Relaxed structures: P63/mmc Sr(10-10) on P-3m1 CaMg2Bi2(10-11)

4 cells of Sr(10-10) on 3 of CaMg2Bi2(10-11), with [2-423] along [1-10-1]; the film is strained by +1.5% and +0.0% in the plane and −0.5% along its normal. The learned potential PET-MAD placed the film on the substrate, for up to three pairs of terminations. DFT then relaxed up to 6 Å on each side of the interface, with the rest of the substrate held and the rest of the film rigid, and the same atoms of each slab alone.

The interface (Bi42Ca21Mg42Sr32), relaxed in r2SCAN+rVV10:
137
Lattice="-7.1012 -8.6799 0 7.1012 -8.6799 0 0 0 50.4" pbc="T T F"
Mg -0.006 -15.341 6.613
Mg -2.373 -6.661 6.613
Mg 2.361 -6.661 6.613
Bi -2.373 -13.816 6.917
Bi 2.361 -13.816 6.917
Bi -0.006 -5.136 6.917
Ca -4.738 -11.551 7.476
Ca -0.004 -11.551 7.476
Ca 4.73 -11.551 7.476
Bi -2.372 -9.326 7.552
Bi 2.362 -9.326 7.552
Bi -0.005 -0.646 7.552
Mg -4.739 -7.857 8.424
Mg -0.005 -7.857 8.424
Mg 4.729 -7.857 8.424
Mg -2.366 -13.51 9.842
Mg 2.368 -13.51 9.842
Mg 0.001 -4.831 9.842
Bi -0.001 -11.97 10.656
Bi -2.368 -3.29 10.656
Bi 2.366 -3.29 10.656
Ca -2.366 -9.657 10.9
Ca 2.368 -9.657 10.9
Ca 0 -0.977 10.9
Bi -4.734 -7.409 11.309
Bi 0 -7.409 11.309
Bi 4.734 -7.409 11.309
Mg 0 -14.568 12.044
Mg -2.367 -5.888 12.044
Mg 2.367 -5.888 12.044
Mg -4.734 -11.541 13.523
Mg 0 -11.541 13.523
Mg 4.734 -11.541 13.523
Bi -2.367 -10.02 14.259
Bi 2.367 -10.02 14.259
Bi 0 -1.34 14.259
Ca -4.734 -7.746 14.59
Ca 0 -7.746 14.59
Ca 4.734 -7.746 14.59
Bi 0 -14.152 14.922
Bi -2.367 -5.472 14.922
Bi 2.367 -5.472 14.922
Mg -2.367 -12.631 15.658
Mg 2.367 -12.631 15.658
Mg 0 -3.951 15.658
Mg -2.367 -9.604 17.137
Mg 2.367 -9.604 17.137
Mg 0 -0.924 17.137
Bi -4.734 -8.084 17.872
Bi 0 -8.084 17.872
Bi 4.734 -8.084 17.872
Ca 0 -14.489 18.204
Ca -2.367 -5.809 18.204
Ca 2.367 -5.809 18.204
Bi -2.367 -12.215 18.536
Bi 2.367 -12.215 18.536
Bi 0 -3.535 18.536
Mg -4.734 -10.695 19.271
Mg 0 -10.695 19.271
Mg 4.734 -10.695 19.271
Mg -4.734 -7.668 20.75
Mg 0 -7.668 20.75
Mg 4.734 -7.668 20.75
Bi 0 -14.827 21.486
Bi -2.367 -6.147 21.486
Bi 2.367 -6.147 21.486
Ca -2.367 -12.553 21.818
Ca 2.367 -12.553 21.818
Ca 0 -3.873 21.818
Bi -4.734 -10.279 22.15
Bi 0 -10.279 22.15
Bi 4.734 -10.279 22.15
Mg -2.367 -8.758 22.885
Mg 2.367 -8.758 22.885
Mg 0 -0.078 22.885
Mg 0 -14.411 24.364
Mg -2.367 -5.731 24.364
Mg 2.367 -5.731 24.364
Bi -2.367 -12.89 25.1
Bi 2.367 -12.89 25.1
Bi 0 -4.211 25.1
Ca -4.747 -10.651 25.516
Ca 4.749 -10.651 25.515
Ca 0.001 -10.646 25.471
Bi 0.001 -17.038 25.749
Bi -2.4 -8.362 25.692
Bi 2.402 -8.362 25.692
Mg 0.001 -6.885 26.421
Mg -4.744 -6.809 26.514
Mg 4.747 -6.81 26.513
Mg -2.41 -12.483 28.003
Mg 2.417 -12.482 28.004
Mg 0.003 -3.903 28.018
Bi 0.003 -10.941 28.816
Ca -2.396 -8.844 28.772
Ca 2.401 -8.844 28.772
Ca 0.005 -17.336 28.925
Bi -4.793 -11.038 29.076
Bi 4.8 -11.037 29.079
Bi 0.004 -6.787 29.296
Bi -4.728 -6.417 29.419
Bi 4.738 -6.417 29.419
Mg 0.007 -13.435 30.226
Mg -2.092 -5.179 30.235
Mg 2.102 -5.182 30.238
Sr -2.855 -12.282 31.951
Sr 2.871 -12.287 31.962
Sr 3.76 -8.055 32.172
Sr -3.739 -8.046 32.175
Sr 0.014 -2.319 32.234
Sr 0.008 -10.07 32.529
Sr 0.006 -6.159 32.956
Sr 0.008 -14.996 33.198
Sr -3.533 -10.217 35.514
Sr 3.549 -10.217 35.517
Sr -3.464 -5.843 35.516
Sr 3.477 -5.842 35.51
Sr 0.007 -16.785 36.647
Sr 0.007 -12.445 36.647
Sr 0.007 -8.105 36.647
Sr 0.007 -3.765 36.647
Sr -3.543 -12.445 39.102
Sr 3.558 -12.445 39.102
Sr -3.543 -8.105 39.102
Sr 3.558 -8.105 39.102
Sr 0.009 -14.617 40.317
Sr 0.009 -10.277 40.317
Sr 0.009 -5.937 40.317
Sr 0.009 -1.597 40.317
Sr -3.541 -10.281 42.767
Sr 3.561 -10.281 42.767
Sr -3.541 -5.941 42.767
Sr 3.561 -5.941 42.767
Sr 0.009 -16.792 43.91
Sr 0.009 -12.452 43.91
Sr 0.009 -8.112 43.91
Sr 0.009 -3.772 43.91

The strained slab of P63/mmc Sr(10-10) alone (Sr32), relaxed in r2SCAN+rVV10:
32
Lattice="-7.1012 -8.6799 0 7.1012 -8.6799 0 0 0 25.6" pbc="T T F"
Sr -3.54 -12.536 6.766
Sr 3.562 -12.536 6.766
Sr -3.54 -8.196 6.766
Sr 3.562 -8.196 6.766
Sr 0.012 -14.704 7.907
Sr 0.012 -10.364 7.907
Sr 0.012 -6.024 7.907
Sr 0.012 -1.684 7.907
Sr -3.54 -10.361 10.358
Sr 3.561 -10.361 10.358
Sr -3.54 -6.021 10.358
Sr 3.561 -6.021 10.358
Sr 0.009 -16.869 11.571
Sr 0.009 -12.529 11.571
Sr 0.009 -8.189 11.571
Sr 0.009 -3.849 11.571
Sr -3.542 -12.529 14.026
Sr 3.559 -12.529 14.026
Sr -3.542 -8.189 14.026
Sr 3.56 -8.189 14.026
Sr 0.01 -14.701 15.241
Sr 0.01 -10.361 15.241
Sr 0.01 -6.021 15.241
Sr 0.01 -1.681 15.241
Sr -3.539 -10.365 17.691
Sr 3.562 -10.365 17.691
Sr -3.539 -6.025 17.691
Sr 3.563 -6.025 17.691
Sr 0.01 -16.876 18.834
Sr 0.011 -12.536 18.834
Sr 0.01 -8.196 18.834
Sr 0.011 -3.856 18.834
